Relaxed structures from a DFT study of N on O's site in amorphous In-Ga oxide (In:Ga = 2:1)

They can include metastable forms and reference structures, such as a clean host or a free molecule. Learned potentials proposed many of the starting structures, and made any amorphous part.

A periodic cell (Ga24In48NO107, charge -1), relaxed in HSE06:
180
Lattice="13.109 0 0 0 13.109 0 0 0 13.109" pbc="T T T"
In 10.46 1.144 0.102
O 5.652 6.717 0.096
O 6.341 0.889 0.177
O 1.581 9.843 0.205
In 3.673 10.211 0.21
In 0.302 11.44 0.428
O 8.928 12.695 0.519
In 4.32 0.852 0.596
O 0.984 5.013 0.578
O 4.248 2.995 0.736
O 8.773 2.201 0.752
O 7.102 4.268 0.807
Ga 10.545 9.186 0.943
O 3.474 12.137 0.943
O 0.965 2.095 0.995
O 10.83 4.598 1.031
O 11.374 7.509 1.025
In 7.05 9.704 1.174
In 0.52 7.172 1.428
In 12.734 3.787 1.513
In 2.745 4.592 1.633
O 11.906 10.322 1.64
O 4.863 9.428 1.681
In 9.022 3.979 1.782
O 9.156 10.121 1.821
In 7.487 0.47 1.897
Ga 5.684 3.686 1.868
In 4.758 7.299 1.928
O 2.611 6.807 1.987
O 6.468 11.655 2.039
In 10.352 11.931 2.013
O 11.263 0.696 2.171
O 8.873 6.073 2.161
O 0.936 12.335 2.207
O 4.608 5.068 2.438
O 6.727 7.889 2.514
Ga 10.76 6.476 2.558
Ga 2.726 12.434 2.611
In 0.219 1.156 2.67
O 12.604 5.772 2.651
O 3.725 0.882 2.802
O 6.298 2.27 2.956
O 0.72 8.528 2.999
O 1.696 3.613 3.116
O 12.094 2.921 3.329
O 10.278 8.253 3.334
O 8.848 0.1 3.449
Ga 7.631 6.643 3.466
O 9.18 3.201 3.617
In 12.527 9.943 3.683
In 5.473 10.829 3.664
O 6.657 5.062 3.794
Ga 9.346 9.834 3.78
O 3.364 11.16 3.768
In 10.41 1.628 3.983
In 2.163 7.378 3.968
O 10.752 11.079 3.984
O 4.233 7.12 4.242
O 7.643 10.49 4.251
O 10.706 5.809 4.36
O 1.102 1.009 4.497
In 4.899 1.306 4.488
In 12.525 4.698 4.524
Ga 4.865 5.353 4.474
Ga 2.136 2.725 4.693
In 7.48 3.339 4.656
O 0.607 11.316 4.862
O 3.852 3.904 4.951
O 5.83 12.591 4.982
O 7.854 7.218 5.193
Ga 2.319 10.736 5.24
O 1.037 6.256 5.297
In 7.989 12.453 5.282
In 10.323 7.536 5.38
O 2.389 8.887 5.503
O 11.546 0.902 5.571
O 12.087 8.857 5.552
O 5.266 9.706 5.561
O 9.426 9.395 5.712
Ga 0.079 12.962 5.731
O 0.869 3.616 5.763
O 8.789 1.469 5.884
O 3.324 1.686 5.882
O 6.093 2.405 5.868
In 7.364 9.303 6.04
O 11.308 3.817 6.133
O 5.349 5.883 6.267
O 7.993 4.505 6.365
In 4.445 7.901 6.377
In 0.678 8.096 6.554
In 11.025 10.486 6.594
Ga 7.132 6.163 6.746
O 3.009 11.64 6.683
O 9.566 12.005 6.681
Ga 10.148 0.599 6.955
In 4.228 3.416 7.022
Ga 1.182 5.04 6.995
O 7.147 11.242 7.029
In 5.104 11.546 7.01
O 12.317 11.974 7.147
O 0.806 0.853 7.231
In 12.562 2.539 7.151
In 9.902 4.722 7.228
O 9.636 6.84 7.187
O 6.577 7.967 7.426
In 7.497 2.386 7.48
O 2.944 5.053 7.598
O 0.11 6.487 7.643
In 2.857 0.51 7.67
O 0.754 9.71 7.809
O 3.18 7.83 8.046
O 4.93 0.318 8.076
O 11.173 1.326 8.317
O 10.791 9.321 8.33
O 8.467 0.654 8.393
O 5.83 3.316 8.418
N 0.373 3.928 8.452
O 4.566 10.285 8.623
O 3.11 2.361 8.727
O 8.907 3.432 8.666
In 2.552 10.116 8.729
O 7.148 5.871 8.759
Ga 10.299 7.569 8.789
In 8.007 11.755 8.868
In 12.98 12.938 8.924
Ga 3.056 6.259 9
O 10.615 5.542 9.087
Ga 7.028 7.822 9.251
O 2.102 12.278 9.309
Ga 1.509 2.887 9.469
In 12.711 5.617 9.468
In 12.572 9.541 9.45
O 7.465 9.764 9.534
Ga 5.999 4.638 9.744
In 9.573 1.812 9.849
In 5.415 1.095 9.976
O 8.822 7.598 9.975
O 11.844 7.636 10.012
O 0.496 1.442 10.085
O 4.462 5.663 10.129
O 12.129 11.459 10.118
In 8.897 5.223 10.186
O 1.628 6.156 10.194
O 6.357 12.279 10.202
O 1.343 9.484 10.363
In 5.539 10.25 10.489
O 5.768 8.049 10.601
O 9.142 11.469 10.79
O 7.665 1.35 10.912
O 5.521 3.015 10.967
Ga 2.688 12.507 11.088
O 10.644 0.699 11.162
O 1.759 3.446 11.306
O 9.537 3.422 11.329
O 7.148 4.957 11.272
In 8.619 9.397 11.332
Ga 10.854 11.978 11.3
O 3.79 11.035 11.405
O 3.804 0.891 11.506
O 12.329 5.232 11.545
Ga 4.619 6.89 11.688
In 3.773 3.529 11.807
Ga 1.385 5.446 11.918
Ga 1.716 8.64 11.885
In 11.392 7.22 12.006
In 7.513 12.569 12.003
In 0.54 1.675 12.131
O 9.675 5.939 12.111
In 7.426 2.906 12.232
O 3.487 8.285 12.165
O 10.634 9.285 12.175
O 1.226 12.772 12.175
Ga 10.891 4.261 12.28
O 6.841 10.55 12.312
O 3.269 5.425 12.507
O 0.566 7.325 12.454
O 11.871 2.659 12.779
O 11.531 12.229 13.012
In 7.701 6.339 13.075
O 8.216 8.329 13.096
